Relaxed structures from a DFT study of an adatom of Pt on free-standing monolayer 2H-WSe2

They can include metastable forms and reference structures, such as a clean host or a free molecule. Learned potentials proposed many of the starting structures, and made any amorphous part.

A slab (PtSe72W36, charge -1, net moment 1 μB), relaxed in r2SCAN+rVV10:
109
Lattice="19.7951 0 0 -9.8975 17.143 0 0 0 19" pbc="T T F"
Se -0.01 1.899 7.011
Se 3.304 1.9 6.977
Se 6.601 1.901 6.981
Se 9.897 1.901 6.982
Se 13.193 1.9 6.979
Se 16.506 1.899 7.012
Se -1.649 4.744 7.006
Se 1.648 4.769 6.978
Se 4.948 4.761 6.98
Se 8.249 4.76 6.98
Se 11.549 4.761 6.982
Se 14.849 4.768 6.979
Se -3.295 7.613 6.992
Se -0.003 7.613 6.992
Se 3.297 7.623 6.981
Se 6.598 7.62 6.98
Se 9.9 7.62 6.98
Se 13.2 7.622 6.982
Se -4.946 10.477 6.987
Se -1.649 10.476 6.989
Se 1.648 10.478 6.987
Se 4.945 10.477 6.981
Se 8.248 10.478 6.98
Se 11.552 10.477 6.981
Se -6.601 13.34 6.99
Se -3.299 13.334 6.988
Se 0.002 13.334 6.989
Se 3.303 13.34 6.992
Se 6.592 13.332 6.977
Se 9.905 13.332 6.977
Se -8.263 16.2 7.005
Se -4.955 16.191 6.991
Se -1.648 16.189 6.987
Se 1.658 16.191 6.992
Se 4.965 16.2 7.007
Se 8.248 16.203 7.011
W 6.599 -0.001 8.65
W 1.664 2.865 8.629
W 4.953 2.855 8.643
W 8.249 2.856 8.646
W 11.545 2.855 8.645
W 14.833 2.865 8.63
W 3.299 5.719 8.644
W 6.6 5.715 8.643
W 9.898 5.715 8.644
W 13.198 5.719 8.645
W 4.948 8.572 8.646
W 8.248 8.571 8.643
W 11.549 8.572 8.646
W -6.597 11.43 8.65
W 6.595 11.427 8.643
W 9.902 11.427 8.643
W 8.248 14.271 8.628
W 3.295 0.004 8.657
W 9.898 -0.001 8.651
W 13.202 0.004 8.659
W 16.507 0.006 8.693
W 19.786 0.006 8.691
W 18.146 2.847 8.692
W 0.001 5.709 8.658
W 16.496 5.709 8.658
W -4.947 8.572 8.651
W -1.649 8.573 8.655
W 1.649 8.572 8.65
W -3.298 11.429 8.653
W 0 11.429 8.653
W 3.299 11.43 8.65
W -4.947 14.286 8.654
W -1.649 14.285 8.653
W 1.65 14.286 8.655
W 4.955 14.288 8.658
W 11.543 14.288 8.656
Se 3.298 1.913 10.312
Se 6.599 1.906 10.312
Se 9.898 1.906 10.313
Se 13.2 1.913 10.314
Se -1.649 4.763 10.337
Se 1.657 4.756 10.312
Se 4.95 4.762 10.305
Se 8.248 4.763 10.309
Se 11.547 4.762 10.307
Se 14.841 4.756 10.313
Se -3.3 7.617 10.318
Se 0.002 7.617 10.317
Se 3.301 7.619 10.312
Se 6.6 7.619 10.308
Se 9.897 7.619 10.309
Se 13.197 7.619 10.313
Se -4.949 10.476 10.315
Se -1.649 10.477 10.319
Se 1.651 10.476 10.315
Se 4.951 10.476 10.312
Se 8.249 10.476 10.305
Se 11.547 10.477 10.312
Se -6.6 13.334 10.316
Se -3.298 13.334 10.318
Se 0 13.333 10.319
Se 3.303 13.334 10.318
Se 6.608 13.331 10.312
Se 9.89 13.332 10.311
Se -8.246 16.19 10.336
Se -4.95 16.193 10.316
Se -1.649 16.191 10.315
Se 1.651 16.193 10.318
Se 4.949 16.19 10.338
Se -0.006 1.901 10.393
Se 16.504 1.901 10.395
Se 8.249 16.199 10.394
Pt 18.149 0.954 12.023

A slab (PtSe72W36, charge -2), relaxed in r2SCAN+rVV10:
109
Lattice="19.7951 0 0 -9.8975 17.143 0 0 0 19" pbc="T T F"
Se 3.3 1.898 6.935
Se 6.6 1.897 6.939
Se 9.897 1.897 6.939
Se 13.196 1.898 6.935
Se 1.645 4.764 6.935
Se 4.946 4.759 6.936
Se 8.249 4.758 6.933
Se 11.551 4.759 6.936
Se 14.852 4.764 6.935
Se 3.294 7.623 6.938
Se 6.596 7.62 6.933
Se 9.9 7.62 6.933
Se 13.203 7.623 6.938
Se -4.945 10.478 6.949
Se 1.646 10.478 6.949
Se 4.943 10.479 6.938
Se 8.248 10.479 6.936
Se 11.554 10.479 6.938
Se 6.593 13.336 6.935
Se 9.903 13.336 6.935
Se -1.649 16.186 6.949
Se -0.025 1.889 6.981
Se 16.522 1.889 6.982
Se -1.649 4.727 6.983
Se -3.292 7.607 6.956
Se -0.007 7.607 6.956
Se -1.649 10.475 6.953
Se -6.604 13.345 6.956
Se -3.299 13.333 6.953
Se 0.001 13.333 6.953
Se 3.306 13.345 6.956
Se -8.277 16.207 6.983
Se -4.962 16.19 6.956
Se 1.663 16.19 6.956
Se 4.979 16.207 6.983
Se 8.249 16.22 6.982
W 3.293 0.01 8.622
W 13.204 0.01 8.622
W 1.654 2.858 8.578
W 4.952 2.853 8.599
W 8.248 2.855 8.601
W 11.545 2.853 8.599
W 14.842 2.858 8.578
W 0.007 5.703 8.621
W 3.298 5.718 8.598
W 6.6 5.714 8.596
W 9.897 5.714 8.596
W 13.199 5.718 8.599
W 16.49 5.702 8.621
W -4.946 8.571 8.61
W -1.649 8.573 8.618
W 1.648 8.571 8.61
W 4.948 8.572 8.6
W 8.248 8.57 8.596
W 11.549 8.572 8.601
W -6.597 11.43 8.61
W -3.297 11.429 8.617
W -0.001 11.429 8.616
W 3.299 11.43 8.61
W 6.594 11.427 8.598
W 9.903 11.427 8.598
W -4.947 14.284 8.619
W -1.649 14.284 8.617
W 1.648 14.284 8.619
W 4.961 14.285 8.621
W 8.248 14.28 8.579
W 11.535 14.285 8.622
W -3.3 17.141 8.611
W 0.001 17.141 8.61
W 16.522 0.015 8.686
W 19.77 0.015 8.686
W 18.147 2.827 8.685
Se 3.291 1.921 10.272
Se 6.597 1.907 10.27
Se 9.899 1.907 10.269
Se 13.206 1.92 10.272
Se 1.66 4.745 10.271
Se 14.837 4.745 10.271
Se -1.649 4.765 10.309
Se 4.95 4.762 10.257
Se 8.248 4.764 10.262
Se 11.547 4.762 10.258
Se -3.301 7.613 10.278
Se 0.003 7.613 10.278
Se 3.301 7.616 10.269
Se 6.601 7.617 10.262
Se 9.896 7.617 10.262
Se 13.196 7.616 10.269
Se -4.951 10.474 10.275
Se -1.649 10.476 10.284
Se 1.652 10.474 10.275
Se 4.952 10.475 10.269
Se 8.248 10.475 10.257
Se 11.544 10.475 10.269
Se -6.604 13.333 10.279
Se -3.298 13.332 10.284
Se 0 13.332 10.284
Se 3.306 13.333 10.278
Se 6.617 13.332 10.272
Se 9.88 13.332 10.271
Se -8.244 16.188 10.31
Se -4.952 16.195 10.279
Se -1.649 16.193 10.276
Se 1.654 16.195 10.278
Se 4.945 16.188 10.309
Se -0.018 1.894 10.412
Se 16.515 1.894 10.411
Se 8.248 16.21 10.409
Pt 18.148 0.954 12.067

A slab (PtSe72W36, charge -2), relaxed in r2SCAN+rVV10:
109
Lattice="19.7951 0 0 -9.8975 17.143 0 0 0 19" pbc="T T F"
Se 6.593 1.903 7.036
Se 9.898 1.903 7.035
Se 13.203 1.903 7.036
Se 4.945 4.758 7.036
Se 8.247 4.761 7.032
Se 11.549 4.761 7.032
Se 14.851 4.758 7.035
Se -3.296 7.616 7.037
Se 0.001 7.612 7.041
Se 3.298 7.616 7.037
Se 6.598 7.62 7.035
Se 9.898 7.621 7.032
Se 13.198 7.62 7.035
Se -4.95 10.48 7.037
Se -1.649 10.477 7.035
Se 1.65 10.476 7.035
Se 4.951 10.48 7.037
Se 8.25 10.483 7.036
Se 11.546 10.483 7.036
Se -3.305 13.337 7.041
Se 0.001 13.333 7.035
Se 3.306 13.337 7.041
Se -1.653 16.19 7.037
Se 1.654 16.19 7.037
Se 0 1.87 7.084
Se 3.285 1.897 7.072
Se 16.51 1.897 7.072
Se -1.647 4.746 7.052
Se 1.648 4.746 7.053
Se -6.611 13.344 7.053
Se 6.611 13.343 7.053
Se 9.897 13.35 7.072
Se -8.279 16.209 7.085
Se -4.963 16.197 7.052
Se 4.964 16.197 7.053
Se 8.279 16.209 7.085
W 6.603 0.003 8.705
W 13.193 0.004 8.705
W -1.623 2.858 8.732
W 1.623 2.857 8.732
W 4.962 2.864 8.704
W 8.245 2.857 8.697
W 11.551 2.857 8.697
W 14.833 2.865 8.703
W 0 5.712 8.71
W 3.305 5.716 8.705
W 6.597 5.712 8.697
W 9.898 5.715 8.695
W 13.199 5.712 8.697
W 16.491 5.716 8.705
W -4.944 8.574 8.698
W -1.65 8.573 8.7
W 1.651 8.573 8.701
W 4.945 8.574 8.699
W 8.25 8.575 8.697
W 11.546 8.575 8.697
W -3.297 11.427 8.701
W 0.001 11.429 8.699
W 3.299 11.427 8.701
W 6.6 11.424 8.705
W 9.898 11.415 8.704
W 13.196 11.424 8.705
W -8.235 14.308 8.733
W -4.95 14.287 8.711
W -1.647 14.285 8.701
W 1.648 14.285 8.701
W 4.951 14.287 8.711
W 8.235 14.309 8.733
W -6.61 17.121 8.732
W 0.001 17.138 8.698
W 6.611 17.121 8.733
W 0 0.001 8.792
Se 3.304 1.907 10.383
Se 6.601 1.908 10.369
Se 9.898 1.906 10.36
Se 13.194 1.909 10.369
Se 16.491 1.908 10.383
Se -1.652 4.775 10.383
Se 1.653 4.775 10.383
Se 4.954 4.762 10.369
Se 8.25 4.763 10.359
Se 11.546 4.763 10.359
Se 14.842 4.763 10.369
Se -3.299 7.622 10.365
Se 0 7.622 10.366
Se 3.3 7.622 10.365
Se 6.6 7.618 10.36
Se 9.898 7.618 10.359
Se 13.196 7.619 10.36
Se -4.946 10.475 10.366
Se -1.648 10.477 10.365
Se 1.649 10.477 10.365
Se 4.947 10.475 10.366
Se 8.25 10.473 10.369
Se 11.546 10.473 10.369
Se -6.589 13.325 10.383
Se -3.296 13.332 10.367
Se 0.001 13.332 10.365
Se 3.297 13.332 10.367
Se 6.589 13.324 10.383
Se 9.897 13.329 10.383
Se -4.935 16.187 10.383
Se -1.646 16.189 10.366
Se 1.648 16.189 10.366
Se 4.937 16.188 10.383
Se 0 1.961 10.506
Se -8.198 16.163 10.505
Se 8.2 16.164 10.506
Pt 0.002 0.001 11.968

A slab (PtSe72W36, charge -2, net moment 2 μB), relaxed in r2SCAN+rVV10:
109
Lattice="19.7951 0 0 -9.8975 17.143 0 0 0 19" pbc="T T F"
Se -0.009 1.9 7.008
Se 3.302 1.901 6.974
Se 6.6 1.901 6.977
Se 9.898 1.901 6.977
Se 13.195 1.901 6.974
Se 16.506 1.9 7.008
Se -1.649 4.744 7.003
Se 1.646 4.767 6.975
Se 4.947 4.762 6.976
Se 8.249 4.761 6.972
Se 11.549 4.762 6.976
Se 14.851 4.767 6.975
Se -3.295 7.613 6.989
Se -0.003 7.613 6.99
Se 3.297 7.624 6.976
Se 6.596 7.622 6.973
Se 9.901 7.622 6.973
Se 13.201 7.624 6.977
Se -4.945 10.478 6.986
Se -1.649 10.476 6.987
Se 1.647 10.479 6.986
Se 4.945 10.479 6.976
Se 8.249 10.482 6.978
Se 11.552 10.479 6.977
Se -6.601 13.342 6.989
Se -3.3 13.335 6.987
Se 0.002 13.335 6.987
Se 3.303 13.342 6.99
Se 6.593 13.336 6.974
Se 9.904 13.335 6.974
Se -8.265 16.202 7.005
Se -4.956 16.191 6.987
Se -1.649 16.19 6.986
Se 1.658 16.191 6.987
Se 4.967 16.201 7.005
Se 8.248 16.204 7.008
W 6.595 0.001 8.644
W 9.902 0.001 8.644
W 1.663 2.864 8.626
W 4.951 2.855 8.636
W 8.249 2.858 8.637
W 11.546 2.855 8.637
W 14.834 2.864 8.626
W 3.297 5.72 8.637
W 6.602 5.716 8.634
W 9.895 5.717 8.634
W 13.2 5.719 8.637
W -4.948 8.57 8.645
W 1.651 8.57 8.645
W 4.947 8.574 8.638
W 8.249 8.571 8.634
W 11.549 8.573 8.638
W -6.6 11.431 8.645
W -3.296 11.431 8.649
W -0.002 11.431 8.649
W 3.302 11.43 8.645
W 6.592 11.431 8.637
W 9.904 11.431 8.637
W -4.948 14.289 8.65
W -1.649 14.285 8.649
W 1.649 14.289 8.65
W 8.249 14.273 8.626
W 3.298 0.006 8.652
W 13.2 0.006 8.652
W 16.509 0.009 8.687
W 19.783 0.009 8.687
W 18.146 2.846 8.686
W 0.002 5.708 8.652
W 16.495 5.708 8.653
W -1.65 8.573 8.65
W 4.957 14.288 8.652
W 11.541 14.288 8.652
Se 3.299 1.915 10.305
Se 6.599 1.908 10.302
Se 9.898 1.908 10.302
Se 13.199 1.915 10.305
Se -1.649 4.764 10.33
Se 1.657 4.756 10.305
Se 4.951 4.764 10.294
Se 8.249 4.765 10.297
Se 11.546 4.764 10.294
Se 14.841 4.756 10.305
Se -3.301 7.617 10.31
Se 0.003 7.617 10.309
Se 3.302 7.619 10.303
Se 6.599 7.62 10.297
Se 9.897 7.62 10.297
Se 13.195 7.619 10.303
Se -4.949 10.476 10.306
Se -1.649 10.477 10.313
Se 1.651 10.476 10.306
Se 4.952 10.476 10.304
Se 8.249 10.478 10.294
Se 11.545 10.476 10.304
Se -6.601 13.336 10.309
Se -3.3 13.335 10.312
Se 0.001 13.335 10.312
Se 3.303 13.335 10.309
Se 6.607 13.332 10.306
Se 9.89 13.332 10.306
Se -8.247 16.192 10.328
Se -4.95 16.195 10.31
Se -1.649 16.195 10.306
Se 1.652 16.195 10.311
Se 4.949 16.192 10.328
Se -0.005 1.903 10.385
Se 16.502 1.903 10.385
Se 8.249 16.199 10.385
Pt 18.151 0.958 12.028

A slab (PtSe72W36), relaxed in HSE06:
109
Lattice="19.7233 0 0 -9.8616 17.0809 0 0 0 19" pbc="T T F"
Se 3.279 1.893 7.237
Se 6.567 1.9 7.201
Se 9.862 1.899 7.187
Se 13.157 1.9 7.201
Se 16.445 1.893 7.237
Se -1.641 4.732 7.218
Se 1.642 4.732 7.219
Se 4.929 4.737 7.201
Se 8.217 4.744 7.188
Se 11.506 4.744 7.188
Se 14.795 4.737 7.201
Se -3.287 7.589 7.189
Se 0 7.583 7.196
Se 3.287 7.589 7.189
Se 6.576 7.591 7.188
Se 9.862 7.592 7.188
Se 13.148 7.591 7.187
Se -4.932 10.44 7.188
Se -1.644 10.438 7.186
Se 1.644 10.438 7.186
Se 4.933 10.44 7.189
Se 8.224 10.444 7.201
Se 11.5 10.444 7.201
Se -6.584 13.293 7.218
Se -3.294 13.289 7.196
Se 0 13.286 7.186
Se 3.295 13.289 7.196
Se 6.585 13.293 7.218
Se 9.862 13.295 7.237
Se -4.943 16.137 7.218
Se -1.646 16.133 7.188
Se 1.646 16.133 7.188
Se 4.943 16.137 7.218
Se 0 1.853 7.326
Se -8.256 16.154 7.326
Se 8.257 16.154 7.326
W 9.862 0 8.848
W 9.862 5.694 8.848
W -4.931 8.54 8.848
W 4.931 8.54 8.848
W 0 11.387 8.847
W 3.317 0.011 8.914
W 6.585 0 8.861
W 13.138 0 8.861
W 16.407 0.011 8.914
W 4.935 2.849 8.878
W 8.221 2.848 8.852
W 11.503 2.848 8.852
W 14.789 2.849 8.878
W 1.669 2.867 8.914
W 18.055 2.867 8.914
W -3.292 5.703 8.861
W 0 5.699 8.875
W 3.292 5.703 8.861
W 6.577 5.695 8.852
W 13.146 5.695 8.852
W -1.644 8.543 8.851
W 1.645 8.543 8.851
W 8.218 8.537 8.852
W 11.505 8.537 8.852
W -6.569 11.378 8.861
W -3.285 11.385 8.85
W 3.286 11.385 8.85
W 6.569 11.378 8.861
W 9.862 11.383 8.878
W -4.926 14.231 8.874
W -1.641 14.234 8.85
W 1.641 14.234 8.85
W 4.926 14.231 8.874
W 8.213 14.203 8.914
W 11.51 14.202 8.914
W 0 0 9.034
Se 6.591 1.899 10.524
Se 9.862 1.897 10.512
Se 13.133 1.899 10.524
Se 8.222 4.747 10.512
Se 11.502 4.747 10.512
Se -1.662 4.789 10.544
Se 1.662 4.789 10.545
Se 4.941 4.758 10.524
Se 14.783 4.758 10.524
Se -3.29 7.604 10.515
Se 0 7.608 10.519
Se 3.291 7.604 10.515
Se 6.574 7.592 10.512
Se 9.862 7.587 10.512
Se 13.149 7.592 10.512
Se -4.922 10.429 10.515
Se -1.641 10.44 10.511
Se 1.641 10.44 10.511
Se 4.922 10.429 10.515
Se 8.211 10.423 10.524
Se 11.512 10.423 10.524
Se -6.545 13.247 10.544
Se 6.545 13.247 10.544
Se -3.273 13.277 10.519
Se 0 13.282 10.511
Se 3.274 13.277 10.519
Se -4.883 16.125 10.544
Se -1.631 16.129 10.515
Se 1.632 16.129 10.515
Se 4.884 16.126 10.544
Se 3.312 1.912 10.569
Se 16.411 1.912 10.569
Se 0 2.097 10.647
Se 9.862 13.256 10.569
Se -8.045 16.032 10.647
Se 8.046 16.032 10.646
Pt 0.001 -0.001 11.814

A slab (PtSe72W36, charge -1, net moment 1 μB), relaxed in HSE06:
109
Lattice="19.7233 0 0 -9.8616 17.0809 0 0 0 19" pbc="T T F"
Se 6.568 1.899 7.126
Se 9.862 1.898 7.118
Se 13.156 1.899 7.126
Se -1.641 4.731 7.141
Se 1.641 4.731 7.141
Se 4.928 4.739 7.126
Se 8.217 4.744 7.118
Se 11.507 4.744 7.118
Se 14.796 4.739 7.127
Se -3.286 7.589 7.119
Se 0 7.584 7.123
Se 3.286 7.589 7.118
Se 6.575 7.592 7.117
Se 9.862 7.593 7.118
Se 13.149 7.592 7.118
Se -4.933 10.441 7.119
Se -1.644 10.438 7.116
Se 1.644 10.438 7.115
Se 4.933 10.441 7.118
Se 8.222 10.444 7.126
Se 11.502 10.444 7.126
Se -6.586 13.295 7.141
Se -3.294 13.29 7.123
Se 0 13.286 7.116
Se 3.294 13.29 7.123
Se 6.586 13.295 7.14
Se -4.944 16.137 7.141
Se -1.646 16.133 7.119
Se 1.647 16.133 7.119
Se 4.945 16.138 7.141
Se 0 1.855 7.222
Se 3.277 1.892 7.156
Se 16.446 1.893 7.156
Se 9.862 13.297 7.156
Se -8.255 16.154 7.222
Se 8.256 16.154 7.222
W 3.301 0.003 8.827
W 6.581 0 8.787
W 9.862 -0.001 8.778
W 13.143 0 8.787
W 16.422 0.003 8.827
W 8.219 2.847 8.78
W 11.504 2.847 8.78
W 1.653 2.858 8.827
W 4.936 2.85 8.796
W 14.788 2.85 8.796
W 18.07 2.858 8.827
W -3.29 5.7 8.788
W 0 5.697 8.797
W 3.29 5.7 8.787
W 6.575 5.695 8.78
W 9.862 5.694 8.777
W 13.148 5.695 8.78
W -4.93 8.541 8.778
W -1.643 8.543 8.779
W 1.644 8.543 8.779
W 4.93 8.541 8.777
W 8.218 8.54 8.78
W 11.506 8.54 8.78
W -6.571 11.382 8.787
W -3.285 11.387 8.779
W 0 11.388 8.776
W 3.286 11.387 8.778
W 6.571 11.382 8.787
W 9.862 11.382 8.796
W -4.928 14.233 8.797
W -1.642 14.234 8.779
W 1.642 14.234 8.779
W 4.928 14.233 8.796
W 8.214 14.221 8.826
W 11.51 14.221 8.827
W 0 0 8.934
Se 6.584 1.9 10.449
Se 9.862 1.898 10.44
Se 13.14 1.9 10.449
Se 8.22 4.746 10.439
Se 11.503 4.746 10.439
Se 4.937 4.752 10.449
Se 14.787 4.752 10.449
Se -3.288 7.6 10.443
Se 0 7.602 10.445
Se 3.289 7.6 10.442
Se 6.574 7.592 10.44
Se 9.862 7.59 10.439
Se 13.15 7.592 10.44
Se -4.925 10.434 10.443
Se -1.641 10.44 10.439
Se 1.642 10.44 10.439
Se 4.925 10.434 10.442
Se 8.215 10.43 10.448
Se 11.508 10.43 10.449
Se -3.278 13.281 10.445
Se 0 13.283 10.439
Se 3.279 13.281 10.445
Se -1.636 16.13 10.442
Se 1.637 16.129 10.442
Se 3.304 1.908 10.484
Se 16.419 1.908 10.484
Se -1.653 4.772 10.466
Se 1.654 4.772 10.465
Se -6.556 13.263 10.465
Se 6.556 13.263 10.465
Se 9.862 13.266 10.484
Se -4.902 16.127 10.465
Se 4.903 16.127 10.465
Se 0 2.033 10.578
Se -8.102 16.065 10.578
Se 8.102 16.065 10.577
Pt 0 0 11.885

A slab (PtSe72W36, charge -2), relaxed in HSE06:
109
Lattice="19.7233 0 0 -9.8616 17.0809 0 0 0 19" pbc="T T F"
Se 0 1.866 7.012
Se 3.274 1.89 7.015
Se 6.57 1.896 6.986
Se 9.862 1.896 6.986
Se 13.154 1.896 6.986
Se 16.449 1.89 7.015
Se -1.642 4.727 7
Se 1.642 4.727 7
Se 4.927 4.741 6.986
Se 8.217 4.744 6.985
Se 11.507 4.744 6.985
Se 14.796 4.741 6.986
Se -3.285 7.587 6.988
Se 0 7.584 6.989
Se 3.285 7.587 6.988
Se 6.573 7.592 6.986
Se 9.862 7.593 6.985
Se 13.15 7.592 6.986
Se -4.933 10.442 6.988
Se -1.644 10.438 6.987
Se 1.644 10.438 6.986
Se 4.933 10.442 6.988
Se 8.219 10.443 6.986
Se 11.504 10.443 6.986
Se -6.589 13.295 7
Se -3.293 13.289 6.989
Se 0 13.285 6.987
Se 3.294 13.289 6.989
Se 6.589 13.295 7
Se 9.862 13.3 7.015
Se -8.245 16.147 7.012
Se -4.947 16.139 7
Se -1.648 16.132 6.988
Se 1.648 16.132 6.988
Se 4.947 16.139 7
Se 8.245 16.147 7.012
W 8.216 2.846 8.645
W 11.508 2.846 8.645
W 4.943 2.853 8.648
W 14.781 2.853 8.648
W 6.573 5.692 8.645
W 9.862 5.694 8.643
W 13.151 5.692 8.645
W -4.928 8.542 8.647
W -1.643 8.541 8.648
W 1.643 8.541 8.648
W 4.928 8.542 8.646
W 8.219 8.543 8.645
W 11.505 8.543 8.645
W -3.286 11.387 8.648
W 0 11.387 8.646
W 3.287 11.387 8.648
W 9.862 11.374 8.648
W -1.643 14.233 8.648
W 1.644 14.233 8.648
W 0 17.077 8.647
W 0 0 8.714
W 6.575 0.003 8.651
W 13.148 0.003 8.651
W -1.615 2.838 8.67
W 1.615 2.838 8.67
W 0 5.69 8.654
W 3.291 5.692 8.651
W 16.433 5.692 8.651
W 6.577 11.385 8.651
W 13.146 11.385 8.651
W -4.933 14.235 8.654
W 4.934 14.235 8.654
W -8.211 14.263 8.67
W 8.211 14.263 8.67
W -6.596 17.06 8.67
W 6.596 17.06 8.67
Se 3.289 1.899 10.321
Se 6.575 1.901 10.312
Se 9.862 1.898 10.305
Se 13.149 1.901 10.312
Se 16.435 1.899 10.321
Se -1.643 4.747 10.321
Se 1.643 4.747 10.321
Se 4.934 4.743 10.312
Se 8.219 4.745 10.304
Se 11.505 4.745 10.304
Se 14.79 4.743 10.312
Se -3.286 7.592 10.309
Se 0 7.591 10.31
Se 3.286 7.592 10.309
Se 6.575 7.591 10.305
Se 9.862 7.59 10.304
Se 13.149 7.591 10.305
Se -4.93 10.439 10.309
Se -1.643 10.439 10.308
Se 1.643 10.439 10.308
Se 4.93 10.439 10.309
Se 8.221 10.437 10.312
Se 11.503 10.437 10.312
Se -6.572 13.285 10.321
Se -3.288 13.285 10.31
Se 0 13.284 10.308
Se 3.288 13.285 10.31
Se 6.572 13.285 10.321
Se 9.862 13.283 10.321
Se -4.929 16.13 10.321
Se -1.644 16.131 10.309
Se 1.644 16.131 10.309
Se 4.929 16.13 10.321
Se 0 1.914 10.438
Se -8.204 16.124 10.439
Se 8.205 16.124 10.438
Pt 0.001 0 12.015

A slab (PtSe72W36, charge -2), relaxed in HSE06:
109
Lattice="19.7233 0 0 -9.8616 17.0809 0 0 0 19" pbc="T T F"
Se 3.285 1.893 6.913
Se 6.574 1.89 6.915
Se 9.862 1.89 6.916
Se 13.151 1.892 6.912
Se 1.638 4.745 6.913
Se 4.927 4.742 6.913
Se 8.218 4.741 6.909
Se 11.509 4.742 6.913
Se 14.798 4.745 6.913
Se -3.28 7.58 6.934
Se -0.007 7.58 6.934
Se 3.281 7.595 6.916
Se 6.572 7.593 6.909
Se 9.865 7.593 6.91
Se 13.156 7.595 6.917
Se -4.927 10.44 6.929
Se -1.644 10.437 6.933
Se 1.64 10.44 6.928
Se 4.925 10.442 6.917
Se 8.218 10.442 6.914
Se 11.512 10.442 6.917
Se -6.581 13.296 6.934
Se -3.288 13.285 6.933
Se 0.001 13.285 6.933
Se 3.293 13.296 6.934
Se 6.572 13.289 6.915
Se 9.864 13.289 6.915
Se -4.944 16.131 6.933
Se -1.643 16.126 6.927
Se 1.657 16.131 6.933
Se -0.028 1.88 6.956
Se 16.464 1.881 6.957
Se -1.643 4.709 6.96
Se -8.248 16.149 6.96
Se 4.961 16.148 6.96
Se 8.218 16.164 6.956
W 3.281 0.011 8.595
W 13.155 0.011 8.594
W 1.642 2.846 8.554
W 4.932 2.843 8.572
W 8.218 2.844 8.573
W 11.504 2.843 8.572
W 14.792 2.846 8.554
W 0.007 5.682 8.595
W 3.286 5.696 8.572
W 6.576 5.693 8.568
W 9.861 5.694 8.568
W 13.151 5.696 8.573
W 16.43 5.682 8.595
W -4.929 8.539 8.585
W -1.643 8.541 8.594
W 1.642 8.539 8.585
W 4.93 8.541 8.575
W 8.218 8.539 8.569
W 11.507 8.541 8.575
W -6.574 11.389 8.586
W -3.286 11.387 8.593
W -0.001 11.387 8.593
W 3.287 11.389 8.585
W 6.571 11.387 8.574
W 9.865 11.387 8.574
W -4.93 14.233 8.594
W -1.644 14.232 8.593
W 1.643 14.233 8.594
W 4.943 14.233 8.595
W 8.218 14.236 8.556
W 11.492 14.233 8.596
W -3.288 17.079 8.584
W 0.002 17.078 8.584
W 16.464 0.015 8.659
W 19.695 0.015 8.659
W 18.081 2.814 8.659
Se 3.276 1.914 10.242
Se 6.572 1.901 10.238
Se 9.864 1.901 10.239
Se 13.161 1.914 10.242
Se 1.652 4.726 10.242
Se 4.932 4.744 10.227
Se 8.218 4.746 10.23
Se 11.505 4.744 10.228
Se 14.785 4.725 10.242
Se -3.29 7.584 10.249
Se 0.004 7.584 10.249
Se 3.289 7.587 10.239
Se 6.577 7.589 10.231
Se 9.86 7.589 10.231
Se 13.147 7.587 10.24
Se -4.934 10.436 10.248
Se 1.647 10.435 10.248
Se 4.935 10.437 10.24
Se 8.218 10.437 10.229
Se 11.502 10.437 10.24
Se -6.582 13.286 10.25
Se 3.294 13.285 10.25
Se 6.594 13.287 10.243
Se 9.842 13.287 10.243
Se -4.935 16.138 10.249
Se -1.644 16.135 10.247
Se 1.648 16.138 10.249
Se -1.643 4.749 10.276
Se -1.643 10.437 10.256
Se -3.287 13.285 10.256
Se 0 13.285 10.256
Se -8.213 16.129 10.277
Se 4.926 16.129 10.276
Se -0.031 1.879 10.386
Se 16.466 1.879 10.385
Se 8.217 16.168 10.386
Pt 18.082 0.956 12.091
